Relaxed structures from a DFT study of an O vacancy in amorphous In-Ga oxide (In:Ga = 1:2)

They can include metastable forms and reference structures, such as a clean host or a free molecule. Learned potentials proposed many of the starting structures, and made any amorphous part.

A periodic cell (Ga48In24O107, charge +2), relaxed in r2SCAN:
179
Lattice="13.1812 0 0 0 13.1812 0 0 0 13.1812" pbc="T T T"
O 5.912 10.77 0.05
O 8.079 8.579 0.191
In 1.297 8.703 0.197
In 3.74 10.855 0.235
Ga 8.238 0.605 0.314
O 2.903 4.482 0.429
O 1.589 1.898 0.538
O 7.866 5.303 0.676
Ga 4.862 0.598 1.041
In 6.924 3.442 1.038
In 11.994 6.511 0.968
O 5.247 7.344 0.989
Ga 9.713 8.699 0.968
O 8.548 12.114 1.021
O 3.302 12.759 1.108
O 8.692 2.191 1.165
O 1.676 10.556 1.424
Ga 6.891 11.342 1.528
Ga 10.501 11.825 1.476
O 4.721 2.354 1.629
In 7.241 7.116 1.565
Ga 0.724 12.108 1.682
In 10.699 2.262 1.922
O 9.36 7.268 2.09
O 2.214 8.05 2.085
O 12.274 11.342 2.096
Ga 2.447 4.817 2.16
O 10.081 10.059 2.185
Ga 1.25 1.999 2.326
O 0.697 5.567 2.335
O 12.54 8.051 2.273
O 4.2 10.077 2.29
O 12.711 2.78 2.414
O 5.748 12.603 2.35
O 10.472 0.227 2.536
O 11.129 5.145 2.454
O 7.235 9.922 2.573
In 4.349 7.759 2.836
O 1.074 0.27 2.953
Ga 12.111 9.744 3.025
O 6.579 3.602 3.066
Ga 2.386 9.918 3.126
O 2.372 3.207 3.169
Ga 12.673 4.452 3.203
Ga 0.901 7.493 3.249
O 3.542 5.778 3.255
Ga 4.643 11.491 3.41
Ga 9.994 6.218 3.467
O 6.312 7.19 3.457
In 4.672 2.759 3.641
Ga 8.7 10.038 3.609
O 0.669 9.519 3.921
Ga 9.555 0.156 4.141
O 10.177 2.762 4.057
O 2.892 11.616 4.067
O 7.964 1.096 4.191
In 8.146 3.34 4.307
O 8.533 5.542 4.376
O 3.391 8.845 4.391
O 8.796 11.632 4.532
O 8.785 8.487 4.62
O 11.238 9.978 4.625
Ga 1.729 12.92 4.641
O 5.094 0.961 4.81
O 11.016 6.983 4.756
Ga 7.529 7.105 4.783
O 5.846 11.456 4.799
O 1.2 6.7 4.862
Ga 6.705 13.149 4.89
O 12.476 4.411 5.022
O 4.527 3.964 5.293
In 2.968 5.436 5.252
Ga 11.385 2.961 5.472
Ga 10.461 8.579 5.649
O 0.323 12.208 5.563
O 2.449 1.1 5.684
O 12.719 1.713 5.66
O 10.351 0.198 5.815
In 12.618 6.366 5.922
In 13.045 10.167 5.902
Ga 3.132 8.691 6.172
O 7.436 3.455 6.291
O 3.78 6.947 6.436
Ga 12.119 13.158 6.358
Ga 4.118 0.803 6.451
O 6.924 7.499 6.509
O 12.127 8.403 6.585
Ga 5.596 3.649 6.74
O 1.937 4.39 6.721
In 9.31 11.66 6.719
O 7.279 12.709 6.695
In 1.15 2.461 6.781
O 1.653 9.539 6.842
In 5.644 11.032 6.81
O 9.436 9.568 6.934
O 10.586 3.482 7.103
O 11.582 11.397 7.214
Ga 5.387 6.825 7.347
O 4.502 9.362 7.263
O 5.186 1.995 7.395
O 4.382 12.501 7.51
Ga 8.772 3.372 7.555
Ga 8.035 8.653 7.663
O 5.287 5.03 7.878
O 13.155 6.394 7.91
O 10.35 7.136 7.98
O 12.111 0.759 8.086
O 8.836 1.607 8.103
O 7.164 10.284 8.09
In 6.803 0.935 8.283
Ga 1.162 5.07 8.288
O 0.056 3.549 8.364
O 1.986 1.59 8.496
Ga 12.017 7.841 8.451
Ga 1.417 9.916 8.678
Ga 10.368 0.827 8.783
Ga 11.502 3.571 8.802
O 8.426 4.616 8.835
O 12.795 9.587 8.907
O 1.726 11.743 8.9
O 5.178 7.369 9.118
O 7.981 7.549 9.063
Ga 4.271 8.976 9.136
Ga 11.551 11.016 9.072
O 9.83 12.262 9.062
In 0.566 0.24 9.348
Ga 9.457 6.204 9.267
O 2.245 5.523 9.622
O 2.562 8.917 9.603
Ga 6.753 11.063 9.734
In 3.63 12.132 9.684
O 6.701 2.439 9.808
O 10.908 4.974 9.757
In 4.333 5.318 9.841
O 4.207 0.917 9.927
O 4.991 10.529 9.863
O 6.689 12.861 9.913
O 10.912 2.157 10.006
Ga 2.822 2.096 10.091
Ga 7.464 3.974 10.342
O 11.979 7.534 10.342
O 12.358 12.229 10.385
Ga 6.951 7.028 10.466
O 10.644 10.121 10.484
O 6.281 5.331 10.622
O 3.421 3.578 11.008
O 1.381 1.248 11.099
O 8.737 6.403 11.08
O 7.876 10.556 11.089
In 12.153 5.71 11.214
In 9.552 11.808 11.207
In 5.787 1.284 11.277
O 0.314 4.176 11.527
O 6.022 8.234 11.532
Ga 11.676 8.939 11.454
Ga 9.999 2.248 11.647
O 3.795 6.326 11.632
O 8.761 3.616 11.681
O 3.004 11.975 11.725
O 9.072 0.634 11.813
In 2.008 5.364 11.832
Ga 12.661 11.627 12.125
O 13.158 9.847 12.152
Ga 6.973 9.58 12.35
In 0.079 2.344 12.415
O 3.964 1.359 12.541
O 5.861 3.284 12.482
Ga 9.105 5.309 12.501
Ga 4.506 7.677 12.542
Ga 2.364 0.294 12.68
O 0.492 6.772 12.737
O 3.238 8.983 12.678
O 10.909 5.31 12.833
O 10.921 11.742 12.842
Ga 4.05 3.189 12.917
O 11.285 2.192 12.993
O 11.046 8.205 13.04
O 6.446 0.548 13.142
O 0.517 12.765 13.135

A periodic cell (Ga48In24O107, charge +2), relaxed in HSE06:
179
Lattice="13.1812 0 0 0 13.1812 0 0 0 13.1812" pbc="T T T"
O 5.916 10.762 0.047
O 8.071 8.585 0.203
In 1.324 8.711 0.182
In 3.752 10.863 0.239
Ga 8.229 0.603 0.295
O 2.9 4.481 0.429
O 1.556 1.885 0.55
O 7.871 5.31 0.663
Ga 4.859 0.607 1.04
In 6.953 3.448 1.033
In 12.016 6.529 0.959
O 5.24 7.34 0.985
Ga 9.705 8.692 0.978
O 8.542 12.122 1.014
O 8.702 2.182 1.147
O 3.308 12.76 1.098
O 1.679 10.554 1.43
Ga 6.888 11.351 1.52
Ga 10.497 11.814 1.473
O 4.71 2.349 1.645
In 7.23 7.11 1.554
Ga 0.721 12.1 1.687
In 10.699 2.227 1.918
O 9.326 7.282 2.108
O 2.21 8.053 2.075
O 12.27 11.333 2.095
Ga 2.44 4.804 2.162
O 10.069 10.061 2.181
Ga 1.231 1.993 2.336
O 0.698 5.557 2.329
O 12.524 8.036 2.307
O 4.199 10.083 2.292
O 5.738 12.601 2.338
O 12.689 2.778 2.424
O 11.139 5.197 2.446
O 10.465 0.213 2.539
O 7.227 9.952 2.585
In 4.341 7.748 2.828
O 1.073 0.261 2.963
Ga 12.125 9.741 3.029
O 6.606 3.569 3.053
Ga 2.392 9.92 3.122
O 2.359 3.199 3.161
Ga 12.657 4.46 3.19
Ga 0.909 7.489 3.239
O 3.522 5.779 3.258
O 6.307 7.196 3.44
Ga 4.65 11.49 3.41
Ga 9.989 6.235 3.47
In 4.697 2.757 3.64
Ga 8.695 10.035 3.606
O 0.676 9.525 3.919
O 10.178 2.777 4.05
Ga 9.553 0.141 4.145
O 2.898 11.619 4.065
O 7.974 1.09 4.21
In 8.157 3.347 4.31
O 8.519 5.547 4.357
O 3.387 8.834 4.377
O 8.817 11.619 4.538
O 8.777 8.491 4.619
O 11.248 9.963 4.624
Ga 1.73 12.91 4.653
O 5.104 0.978 4.82
O 10.976 6.967 4.802
Ga 7.522 7.111 4.768
O 5.839 11.48 4.81
O 1.191 6.693 4.85
Ga 6.708 13.163 4.918
O 12.459 4.427 5.007
O 4.535 3.963 5.282
In 2.968 5.434 5.252
Ga 11.39 2.971 5.467
O 0.317 12.205 5.574
O 2.449 1.08 5.713
O 12.719 1.725 5.69
Ga 10.454 8.582 5.658
O 10.36 0.186 5.809
In 12.618 6.38 5.908
In 13.041 10.163 5.896
Ga 3.129 8.696 6.157
O 7.445 3.466 6.284
O 3.775 6.951 6.42
Ga 12.12 13.16 6.367
Ga 4.131 0.803 6.457
O 6.909 7.494 6.495
O 12.125 8.409 6.583
Ga 5.601 3.647 6.733
O 1.937 4.383 6.711
In 9.33 11.648 6.698
O 7.298 12.7 6.706
In 1.157 2.458 6.798
O 1.652 9.55 6.829
In 5.641 11.037 6.81
O 9.407 9.565 6.925
O 10.583 3.471 7.101
O 4.493 9.373 7.244
O 11.561 11.393 7.219
Ga 5.378 6.817 7.336
O 5.218 1.989 7.39
O 4.399 12.506 7.512
Ga 8.774 3.361 7.551
Ga 8.009 8.649 7.656
O 5.268 5.027 7.865
O 13.165 6.4 7.884
O 10.361 7.156 8.013
O 12.116 0.735 8.102
O 8.838 1.6 8.101
O 7.134 10.268 8.094
In 6.817 0.926 8.293
Ga 1.163 5.076 8.274
O 0.049 3.566 8.352
O 1.961 1.607 8.524
Ga 12.032 7.841 8.455
Ga 1.42 9.927 8.665
Ga 10.371 0.822 8.79
Ga 11.499 3.575 8.795
O 8.437 4.599 8.836
O 12.8 9.594 8.894
O 1.745 11.749 8.911
O 7.965 7.526 9.04
O 5.165 7.37 9.1
Ga 4.268 8.981 9.112
Ga 11.555 11.017 9.081
O 9.844 12.265 9.094
Ga 9.455 6.199 9.26
In 0.575 0.231 9.359
O 2.244 5.501 9.618
O 2.562 8.922 9.577
Ga 6.746 11.061 9.733
In 3.638 12.132 9.7
O 6.72 2.418 9.831
O 10.918 4.981 9.75
In 4.324 5.327 9.836
O 4.189 0.917 9.942
O 4.984 10.527 9.852
O 6.658 12.855 9.906
O 10.903 2.166 9.997
Ga 2.811 2.098 10.114
Ga 7.468 3.968 10.338
O 12.026 7.535 10.353
O 12.385 12.213 10.387
Ga 6.95 7.016 10.455
O 10.663 10.12 10.5
O 6.275 5.321 10.594
O 3.425 3.582 11.011
O 1.367 1.254 11.112
O 8.728 6.395 11.067
O 7.873 10.567 11.089
In 12.149 5.71 11.209
In 9.559 11.797 11.211
In 5.767 1.288 11.278
O 6.036 8.221 11.531
Ga 11.686 8.93 11.465
Ga 10.003 2.244 11.645
O 0.315 4.198 11.555
O 3.786 6.336 11.623
O 8.773 3.62 11.675
O 3.021 11.983 11.733
O 9.088 0.627 11.813
In 2.013 5.369 11.834
Ga 12.663 11.62 12.13
O 13.158 9.841 12.173
Ga 6.978 9.577 12.345
In 0.083 2.364 12.418
O 3.952 1.376 12.548
O 5.864 3.285 12.509
Ga 9.113 5.312 12.491
Ga 4.513 7.678 12.535
Ga 2.361 0.292 12.689
O 3.256 8.995 12.683
O 10.912 5.345 12.826
O 0.512 6.789 12.751
O 10.922 11.746 12.841
Ga 4.055 3.199 12.923
O 11.295 2.203 12.987
O 6.436 0.556 13.13
O 11.043 8.211 13.052
O 0.527 12.741 13.14

A periodic cell (Ga48In24O107, charge +2), relaxed in r2SCAN:
179
Lattice="13.1812 0 0 0 13.1812 0 0 0 13.1812" pbc="T T T"
O 5.916 10.771 0.047
O 8.084 8.582 0.188
In 1.301 8.705 0.192
In 3.744 10.857 0.232
Ga 8.241 0.607 0.311
O 2.906 4.484 0.426
O 1.592 1.901 0.535
O 7.871 5.306 0.673
Ga 4.865 0.6 1.037
In 6.929 3.445 1.034
In 11.998 6.512 0.965
O 5.251 7.347 0.985
Ga 9.718 8.701 0.966
O 8.552 12.116 1.019
O 3.305 12.761 1.105
O 8.696 2.193 1.161
O 1.679 10.557 1.421
Ga 6.895 11.344 1.525
Ga 10.505 11.828 1.474
O 4.721 2.355 1.626
In 7.245 7.118 1.562
Ga 0.728 12.11 1.679
In 10.702 2.264 1.919
O 9.363 7.271 2.088
O 2.216 8.052 2.081
O 12.278 11.344 2.094
Ga 2.449 4.82 2.157
O 10.084 10.062 2.182
Ga 1.253 2.001 2.323
O 0.699 5.569 2.331
O 12.541 8.053 2.272
O 4.203 10.079 2.287
O 5.751 12.605 2.347
O 12.714 2.782 2.412
O 10.476 0.229 2.534
O 11.131 5.146 2.451
O 7.239 9.925 2.571
In 4.353 7.761 2.832
O 1.078 0.272 2.949
Ga 12.114 9.746 3.022
O 6.582 3.602 3.061
Ga 2.389 9.919 3.122
O 2.374 3.21 3.166
Ga 12.676 4.454 3.2
Ga 0.904 7.497 3.246
O 3.545 5.781 3.252
Ga 4.646 11.493 3.407
Ga 9.997 6.219 3.465
O 6.315 7.192 3.454
In 4.675 2.761 3.637
Ga 8.703 10.04 3.607
O 0.672 9.521 3.918
Ga 9.558 0.159 4.139
O 10.18 2.763 4.055
O 2.895 11.618 4.064
O 7.968 1.098 4.188
In 8.149 3.341 4.304
O 8.535 5.543 4.373
O 3.393 8.846 4.388
O 8.799 11.635 4.529
O 8.788 8.49 4.618
O 11.241 9.98 4.622
Ga 1.732 12.922 4.638
O 5.097 0.964 4.806
O 11.018 6.984 4.755
Ga 7.532 7.107 4.78
O 5.849 11.458 4.795
O 1.202 6.702 4.859
Ga 6.708 13.152 4.887
O 12.478 4.413 5.019
In 2.971 5.439 5.249
O 4.531 3.968 5.289
Ga 11.388 2.962 5.47
Ga 10.464 8.58 5.647
O 0.326 12.21 5.559
O 2.452 1.102 5.681
O 12.723 1.715 5.657
O 10.354 0.2 5.813
In 12.621 6.367 5.92
In 13.048 10.169 5.899
Ga 3.136 8.694 6.168
O 7.439 3.457 6.288
Ga 4.122 0.805 6.447
O 3.784 6.949 6.433
Ga 12.122 13.16 6.355
O 6.928 7.5 6.506
O 12.131 8.405 6.581
Ga 5.599 3.651 6.737
O 1.94 4.392 6.718
In 9.313 11.662 6.717
O 7.283 12.711 6.692
In 1.154 2.462 6.779
O 1.657 9.542 6.839
In 5.647 11.034 6.806
O 9.44 9.57 6.932
O 10.59 3.484 7.101
O 11.586 11.399 7.211
Ga 5.391 6.827 7.345
O 4.505 9.364 7.26
O 5.189 1.997 7.392
O 4.386 12.504 7.507
Ga 8.775 3.374 7.552
Ga 8.038 8.655 7.66
O 5.291 5.032 7.875
O 13.16 6.396 7.907
O 10.355 7.137 7.975
O 12.114 0.761 8.083
O 8.839 1.609 8.101
O 7.167 10.286 8.087
In 6.806 0.937 8.28
Ga 1.167 5.072 8.285
O 0.06 3.551 8.361
Ga 12.021 7.843 8.448
O 1.99 1.592 8.494
Ga 1.421 9.918 8.675
Ga 10.371 0.828 8.781
Ga 11.507 3.573 8.799
O 8.43 4.618 8.831
O 12.799 9.589 8.904
O 1.73 11.745 8.897
O 5.182 7.372 9.115
O 7.986 7.551 9.06
Ga 4.275 8.978 9.133
Ga 11.554 11.018 9.07
O 9.833 12.264 9.06
In 0.569 0.242 9.345
Ga 9.462 6.206 9.263
O 2.251 5.524 9.618
O 2.565 8.918 9.6
Ga 6.757 11.066 9.731
In 3.634 12.134 9.68
O 6.704 2.442 9.805
O 10.912 4.975 9.754
In 4.338 5.319 9.838
O 4.211 0.919 9.923
O 4.995 10.531 9.86
O 6.692 12.863 9.911
O 10.917 2.159 10.004
Ga 2.825 2.098 10.089
Ga 7.469 3.976 10.338
O 11.981 7.536 10.338
O 12.362 12.231 10.382
Ga 6.956 7.03 10.463
O 10.648 10.123 10.482
O 6.286 5.333 10.619
O 3.424 3.58 11.006
O 1.384 1.25 11.097
O 8.742 6.405 11.076
O 7.88 10.558 11.086
In 12.157 5.713 11.211
In 9.555 11.81 11.205
In 5.79 1.287 11.274
O 0.318 4.177 11.524
O 6.027 8.236 11.529
Ga 11.679 8.94 11.451
Ga 10.003 2.249 11.644
O 3.799 6.328 11.629
O 8.765 3.618 11.678
O 3.007 11.976 11.722
O 9.075 0.636 11.81
In 2.013 5.364 11.828
O 13.162 9.849 12.149
Ga 12.665 11.629 12.122
Ga 6.977 9.582 12.347
In 0.082 2.346 12.412
O 3.967 1.36 12.538
O 5.864 3.286 12.48
Ga 9.11 5.311 12.498
Ga 4.511 7.679 12.538
Ga 2.367 0.295 12.677
O 0.496 6.774 12.733
O 3.242 8.985 12.675
O 10.914 5.311 12.831
O 10.925 11.744 12.839
Ga 4.052 3.189 12.917
O 11.289 2.193 12.991
O 11.05 8.206 13.037
O 6.449 0.551 13.139
O 0.52 12.766 13.132

A periodic cell (Ga48In24O107, charge +2), relaxed in HSE06:
179
Lattice="13.1812 0 0 0 13.1812 0 0 0 13.1812" pbc="T T T"
O 5.92 10.764 0.044
O 8.074 8.587 0.2
In 1.328 8.713 0.179
In 3.755 10.865 0.236
Ga 8.233 0.605 0.292
O 2.904 4.483 0.425
O 1.559 1.887 0.547
O 7.874 5.311 0.66
Ga 4.862 0.609 1.038
In 6.955 3.45 1.031
In 12.019 6.531 0.956
O 5.244 7.342 0.982
Ga 9.709 8.694 0.975
O 8.545 12.124 1.011
O 8.705 2.184 1.144
O 3.312 12.762 1.095
O 1.683 10.556 1.427
Ga 6.892 11.353 1.517
Ga 10.5 11.816 1.47
O 4.715 2.351 1.642
In 7.234 7.111 1.551
Ga 0.725 12.102 1.684
In 10.702 2.229 1.915
O 9.33 7.284 2.104
O 2.213 8.055 2.072
O 12.274 11.335 2.092
Ga 2.444 4.806 2.159
O 10.072 10.063 2.178
Ga 1.234 1.994 2.333
O 0.702 5.559 2.327
O 12.528 8.038 2.304
O 4.202 10.085 2.289
O 5.741 12.603 2.335
O 12.692 2.78 2.421
O 11.142 5.199 2.443
O 10.468 0.214 2.536
O 7.23 9.954 2.582
In 4.345 7.75 2.825
O 1.077 0.263 2.96
Ga 12.129 9.743 3.026
O 6.609 3.572 3.05
Ga 2.395 9.922 3.12
O 2.363 3.2 3.157
Ga 12.66 4.462 3.187
Ga 0.913 7.49 3.236
O 3.526 5.781 3.255
O 6.31 7.198 3.437
Ga 4.654 11.492 3.407
Ga 9.992 6.237 3.467
In 4.7 2.759 3.637
Ga 8.698 10.037 3.603
O 0.679 9.527 3.916
O 10.182 2.779 4.047
Ga 9.556 0.143 4.142
O 2.901 11.621 4.062
O 7.978 1.092 4.207
In 8.161 3.349 4.307
O 8.523 5.549 4.355
O 3.391 8.836 4.374
O 8.82 11.62 4.535
O 8.781 8.493 4.616
O 11.251 9.965 4.621
Ga 1.733 12.912 4.651
O 5.108 0.98 4.817
O 1.195 6.695 4.847
O 10.98 6.969 4.798
Ga 7.525 7.113 4.765
O 5.843 11.482 4.807
Ga 6.712 13.165 4.915
O 12.463 4.429 5.004
In 2.972 5.436 5.249
O 4.538 3.965 5.279
Ga 11.394 2.973 5.464
O 0.321 12.207 5.571
O 2.452 1.082 5.71
O 12.722 1.727 5.687
Ga 10.458 8.584 5.655
O 10.364 0.188 5.806
In 12.621 6.382 5.905
In 13.045 10.165 5.893
Ga 3.132 8.698 6.155
O 7.448 3.468 6.281
O 3.779 6.953 6.417
Ga 12.123 13.162 6.364
Ga 4.135 0.804 6.454
O 6.913 7.496 6.492
O 12.128 8.41 6.581
Ga 5.604 3.649 6.73
O 1.941 4.384 6.708
In 9.334 11.65 6.695
O 7.301 12.702 6.702
In 1.16 2.46 6.795
O 1.655 9.551 6.827
In 5.645 11.039 6.807
O 9.411 9.567 6.922
O 10.587 3.473 7.098
O 4.497 9.375 7.241
O 11.565 11.395 7.216
Ga 5.381 6.819 7.333
O 5.221 1.991 7.388
Ga 8.777 3.363 7.548
O 4.402 12.508 7.509
Ga 8.013 8.651 7.653
O 5.271 5.029 7.863
O 13.168 6.402 7.881
O 10.364 7.158 8.01
O 12.12 0.737 8.099
O 8.842 1.602 8.098
O 7.138 10.27 8.091
In 6.821 0.928 8.29
O 0.053 3.568 8.349
Ga 1.167 5.077 8.271
O 1.964 1.609 8.521
Ga 12.036 7.843 8.452
Ga 1.423 9.929 8.662
Ga 10.375 0.824 8.788
Ga 11.503 3.577 8.792
O 8.441 4.601 8.832
O 12.803 9.596 8.891
O 1.748 11.751 8.908
O 7.968 7.528 9.038
O 5.168 7.372 9.097
Ga 4.271 8.983 9.109
Ga 11.558 11.018 9.078
O 9.848 12.267 9.091
Ga 9.458 6.2 9.257
In 0.579 0.233 9.356
O 2.247 5.503 9.616
O 2.566 8.924 9.574
O 10.922 4.982 9.748
Ga 6.749 11.063 9.73
In 3.642 12.134 9.697
O 6.723 2.42 9.828
In 4.327 5.329 9.833
O 4.988 10.529 9.849
O 4.192 0.919 9.939
O 6.662 12.857 9.903
O 10.907 2.168 9.994
Ga 2.814 2.1 10.111
Ga 7.472 3.969 10.335
O 12.03 7.537 10.35
O 12.388 12.215 10.384
Ga 6.953 7.017 10.452
O 10.666 10.122 10.497
O 6.278 5.323 10.591
O 3.429 3.584 11.007
O 1.37 1.256 11.109
O 8.732 6.397 11.064
O 7.876 10.569 11.086
In 12.152 5.712 11.206
In 9.562 11.799 11.208
In 5.771 1.29 11.275
O 6.04 8.223 11.528
Ga 11.689 8.932 11.462
Ga 10.007 2.246 11.642
O 0.318 4.2 11.552
O 3.79 6.338 11.62
O 8.777 3.622 11.672
O 3.024 11.985 11.731
O 9.092 0.629 11.81
In 2.016 5.371 11.831
Ga 12.667 11.622 12.127
O 13.161 9.843 12.17
Ga 6.981 9.578 12.342
In 0.087 2.365 12.415
O 3.956 1.378 12.545
O 5.868 3.287 12.505
Ga 9.116 5.313 12.488
Ga 4.516 7.68 12.532
Ga 2.364 0.294 12.686
O 0.515 6.791 12.748
O 3.26 8.997 12.68
O 10.916 5.347 12.823
O 10.926 11.748 12.838
Ga 4.059 3.202 12.919
O 11.298 2.205 12.984
O 11.046 8.213 13.05
O 6.44 0.557 13.127
O 0.53 12.743 13.137

A periodic cell (Ga48In24O107, charge +2), relaxed in r2SCAN:
179
Lattice="13.1812 0 0 0 13.1812 0 0 0 13.1812" pbc="T T T"
O 5.901 10.794 0.042
O 8.063 8.614 0.172
In 1.276 8.709 0.23
In 3.743 10.858 0.225
Ga 8.243 0.626 0.322
O 2.938 4.485 0.42
O 1.603 1.91 0.503
O 7.839 5.366 0.649
Ga 4.872 0.629 1.025
In 6.932 3.478 1.03
In 11.932 6.574 0.96
O 5.234 7.321 1.037
Ga 9.685 8.766 0.968
O 8.554 12.145 1.046
O 3.313 12.786 1.078
O 8.707 2.221 1.153
O 1.681 10.569 1.427
Ga 6.883 11.368 1.505
Ga 10.507 11.843 1.499
O 4.779 2.402 1.585
In 7.239 7.176 1.588
Ga 0.752 12.137 1.659
In 10.705 2.236 1.95
Ga 2.477 4.84 2.15
O 9.38 7.294 2.066
O 2.252 8.06 2.095
O 12.3 11.359 2.064
O 12.612 8.105 2.217
O 10.069 10.094 2.211
Ga 1.266 2.025 2.287
O 4.209 10.104 2.282
O 5.753 12.64 2.341
O 12.722 2.798 2.405
O 11.15 5.191 2.438
O 0.732 5.591 2.354
O 7.209 9.926 2.538
O 10.483 0.215 2.601
O 1.084 0.303 2.916
In 4.377 7.768 2.881
Ga 12.194 9.783 3.017
O 2.401 3.217 3.134
O 6.597 3.657 3.062
Ga 2.411 9.937 3.124
Ga 12.684 4.472 3.181
Ga 0.936 7.493 3.239
O 3.561 5.785 3.268
Ga 4.641 11.522 3.394
Ga 10.009 6.252 3.457
O 6.354 7.226 3.52
In 4.664 2.831 3.6
Ga 8.647 10.059 3.599
O 0.714 9.516 3.938
O 2.889 11.65 4.044
O 7.99 1.117 4.13
O 10.193 2.796 4.064
Ga 9.546 0.107 4.208
In 8.158 3.35 4.306
O 8.586 5.553 4.393
O 3.43 8.89 4.4
O 8.81 8.508 4.598
O 11.341 10.035 4.617
O 8.755 11.608 4.571
Ga 1.719 12.953 4.609
O 11.069 7.047 4.707
Ga 6.648 0.069 4.812
O 5.043 1.038 4.753
Ga 7.58 7.103 4.848
O 5.842 11.522 4.775
O 1.235 6.744 4.88
O 12.477 4.44 5.006
O 4.525 3.995 5.286
In 2.991 5.469 5.276
Ga 11.393 2.991 5.476
O 0.311 12.229 5.492
O 2.428 1.143 5.645
Ga 10.499 8.668 5.553
O 12.69 1.715 5.675
O 10.311 0.094 5.907
In 12.651 6.392 5.895
In 13.1 10.177 5.939
Ga 3.209 8.72 6.181
O 7.439 3.461 6.296
Ga 4.093 0.833 6.418
O 3.893 6.979 6.39
Ga 12.115 13.126 6.385
O 12.071 8.381 6.643
O 7.196 12.934 6.6
Ga 5.589 3.666 6.731
O 1.879 4.453 6.716
O 7.145 7.362 6.652
In 1.153 2.477 6.765
In 5.686 11.107 6.798
In 9.066 11.659 6.815
O 1.678 9.469 6.878
O 9.562 9.594 6.916
O 10.588 3.501 7.119
O 4.609 9.378 7.235
Ga 5.481 6.833 7.347
O 11.841 11.396 7.296
O 5.124 2.031 7.385
O 4.327 12.511 7.451
Ga 8.765 3.376 7.573
Ga 8.445 8.459 7.819
O 5.295 5.037 7.877
O 12.948 6.311 7.943
O 7.414 10.646 7.906
O 12.109 0.816 8.095
O 8.828 1.631 8.151
O 10.009 7.284 8.189
In 6.757 0.99 8.269
Ga 1.101 5.088 8.304
O 0.095 3.51 8.391
O 2.011 1.577 8.458
Ga 11.943 7.861 8.474
Ga 1.44 9.892 8.711
Ga 10.36 0.817 8.778
Ga 11.543 3.46 8.796
O 8.408 4.618 8.867
O 1.737 11.726 8.897
O 12.829 9.511 9.005
O 9.861 12.25 9.038
O 5.129 7.335 9.105
Ga 4.37 9.008 9.112
Ga 11.612 11.009 9.092
In 0.584 0.229 9.317
Ga 9.573 5.999 9.408
O 7.595 8.425 9.369
O 2.186 5.589 9.621
O 2.672 9.007 9.633
Ga 6.912 11.068 9.638
In 3.668 12.1 9.646
O 5.128 10.567 9.747
O 6.64 2.479 9.795
O 11.013 4.904 9.757
In 4.302 5.37 9.817
O 4.22 0.893 9.904
O 6.725 12.889 9.879
O 10.915 2.131 10.035
Ga 2.85 2.09 10.052
O 11.806 7.49 10.337
Ga 7.375 3.992 10.397
Ga 6.908 7.143 10.421
O 12.382 12.236 10.396
O 10.652 10.143 10.48
O 6.278 5.424 10.591
O 3.43 3.598 10.956
O 8.716 6.465 11.001
O 1.405 1.247 11.066
In 5.814 1.223 11.246
In 12.212 5.709 11.244
O 7.88 10.695 11.152
In 9.591 11.853 11.211
Ga 11.656 8.942 11.444
O 0.33 4.152 11.543
O 3.783 6.326 11.647
O 5.96 8.252 11.596
Ga 9.989 2.287 11.666
O 8.767 3.68 11.656
O 3.051 11.978 11.699
O 9.072 0.672 11.819
In 2.015 5.347 11.84
O 13.151 9.834 12.147
Ga 12.673 11.622 12.133
Ga 6.958 9.618 12.304
In 0.074 2.298 12.389
O 5.918 3.319 12.43
O 3.992 1.388 12.51
Ga 9.068 5.38 12.478
Ga 2.398 0.306 12.638
Ga 4.482 7.671 12.59
O 0.457 6.772 12.724
O 3.211 8.977 12.706
O 10.869 5.378 12.796
Ga 4.1 3.22 12.861
O 10.936 11.776 12.858
O 11.285 2.216 13.006
O 11.022 8.261 13.047
O 6.456 0.563 13.136
O 0.544 12.774 13.106
